Relaxed structures: P42/nmc HfO2(001) on P21 HfZrO4(001) [ferroelectric hafnia (100)]

2 cells of HfO2(001) on 1 of HfZrO4(001), with [1-10] along [100]; the film is strained by +0.4% and +0.0% in the plane and +0.1% along its normal. The learned potential PET-MAD placed the film on the substrate, for up to three pairs of terminations. DFT then relaxed up to 6 Å on each side of the interface, with the rest of the substrate held and the rest of the film rigid, and the same atoms of each slab alone.

The strained slab of P42/nmc HfO2(001) alone (14 Hf and 28 O atoms), relaxed in r2SCAN+rVV10:
42
Lattice="5.0394 0 0 0 5.0603 0 0 0 30.72" pbc="T T F"
O 0.121 1.177 6.609
O 2.639 3.706 6.61
Hf 3.905 2.436 7.544
Hf 1.385 4.967 7.545
O 2.632 1.185 8.471
O 0.11 3.716 8.472
O 0.086 1.215 9.212
O 2.603 3.745 9.212
Hf 3.797 0.013 10.179
Hf 1.277 2.543 10.18
O 2.562 1.291 11.174
O 0.042 3.819 11.175
O 0.038 1.292 11.775
O 2.558 3.824 11.776
Hf 3.788 2.529 12.784
Hf 1.268 5.059 12.784
O 2.531 1.261 13.817
O 0.012 3.791 13.817
O 0.012 1.262 14.329
O 2.531 3.792 14.329
Hf 1.269 2.528 15.363
Hf 3.789 5.059 15.363
O 2.532 1.264 16.397
O 0.012 3.795 16.397
O 0.011 1.265 16.908
O 2.531 3.796 16.908
Hf 3.788 2.529 17.941
Hf 1.268 5.059 17.941
O 2.539 1.253 18.95
O 0.02 3.783 18.95
O 0.018 1.257 19.555
O 2.538 3.787 19.555
Hf 3.781 0.005 20.551
Hf 1.262 2.535 20.551
O 2.54 1.284 21.52
O 0.02 3.814 21.52
O 0.022 1.287 22.259
O 2.542 3.817 22.259
Hf 1.277 0.019 23.188
Hf 3.796 2.549 23.188
O 2.538 1.284 24.127
O 0.018 3.814 24.127

The interface (22 Hf, 60 O and 8 Zr atoms), relaxed in r2SCAN+rVV10:
90
Lattice="5.0394 0 0 0 5.0603 0 0 0 51.84" pbc="T T F"
O 0.007 1.216 6.587
O 2.485 3.902 6.777
Hf 1.207 2.496 7.516
Hf 3.809 0.032 7.698
O 2.71 1.572 8.383
O 0.101 3.769 8.624
O 0.096 1.246 9.17
O 2.776 4.206 9.511
Zr 3.832 2.51 10.127
Zr 1.189 0.005 10.418
O 2.172 1.769 11.008
O 4.861 3.786 11.441
O 4.843 1.26 11.746
O 2.172 4.335 12.224
Hf 1.163 2.516 12.746
Hf 3.87 5.046 13.082
O 2.861 1.805 13.604
O 0.201 3.782 14.129
O 0.192 1.254 14.299
O 2.894 4.362 14.842
Zr 3.859 2.51 15.372
Zr 1.175 5.04 15.702
O 2.14 1.832 16.233
O 4.842 3.784 16.776
O 4.833 1.252 16.945
O 2.173 4.335 17.471
Hf 1.164 2.516 17.993
Hf 3.871 5.046 18.328
O 2.862 1.805 18.85
O 0.202 3.782 19.376
O 0.193 1.254 19.546
O 2.895 4.362 20.088
Zr 3.86 2.51 20.619
Zr 1.176 5.04 20.949
O 2.141 1.832 21.48
O 4.841 3.784 22.015
O 4.835 1.251 22.2
O 2.173 4.331 22.714
Hf 1.163 2.517 23.245
Hf 3.865 5.044 23.579
O 2.848 1.793 24.11
O 0.194 3.782 24.617
O 0.18 1.255 24.821
O 2.877 4.337 25.326
Zr 3.854 2.51 25.881
Zr 1.175 5.034 26.202
O 2.169 1.789 26.764
O 4.851 3.781 27.251
O 4.848 1.252 27.493
O 2.198 4.28 27.934
Hf 1.173 2.514 28.516
Hf 3.851 5.027 28.835
O 2.797 1.71 29.441
O 0.177 3.785 29.836
O 0.16 1.262 30.145
O 2.813 4.213 30.505
Hf 3.839 2.506 31.161
Hf 1.188 5.016 31.434
O 2.386 1.524 32.215
O 4.871 3.793 32.396
O 4.961 1.262 32.81
O 2.258 4.048 33.002
Hf 1.236 2.518 33.908
Hf 3.756 5.048 33.908
O 2.499 1.256 34.941
O 5.019 3.786 34.941
O 5.019 1.255 35.453
O 2.499 3.785 35.453
Hf 3.757 2.518 36.487
Hf 1.237 5.048 36.487
O 2.5 1.252 37.52
O 5.019 3.782 37.52
O 5.019 1.251 38.032
O 2.499 3.781 38.032
Hf 1.236 2.518 39.065
Hf 3.756 5.048 39.065
O 2.507 1.264 40.074
O 5.027 3.794 40.074
O 5.025 1.26 40.679
O 2.506 3.79 40.679
Hf 3.749 2.511 41.675
Hf 1.23 5.042 41.675
O 2.507 1.233 42.643
O 5.027 3.763 42.643
O 5.029 1.229 43.382
O 2.51 3.759 43.382
Hf 1.244 2.498 44.312
Hf 3.764 5.028 44.312
O 2.506 1.233 45.251
O 5.026 3.763 45.251
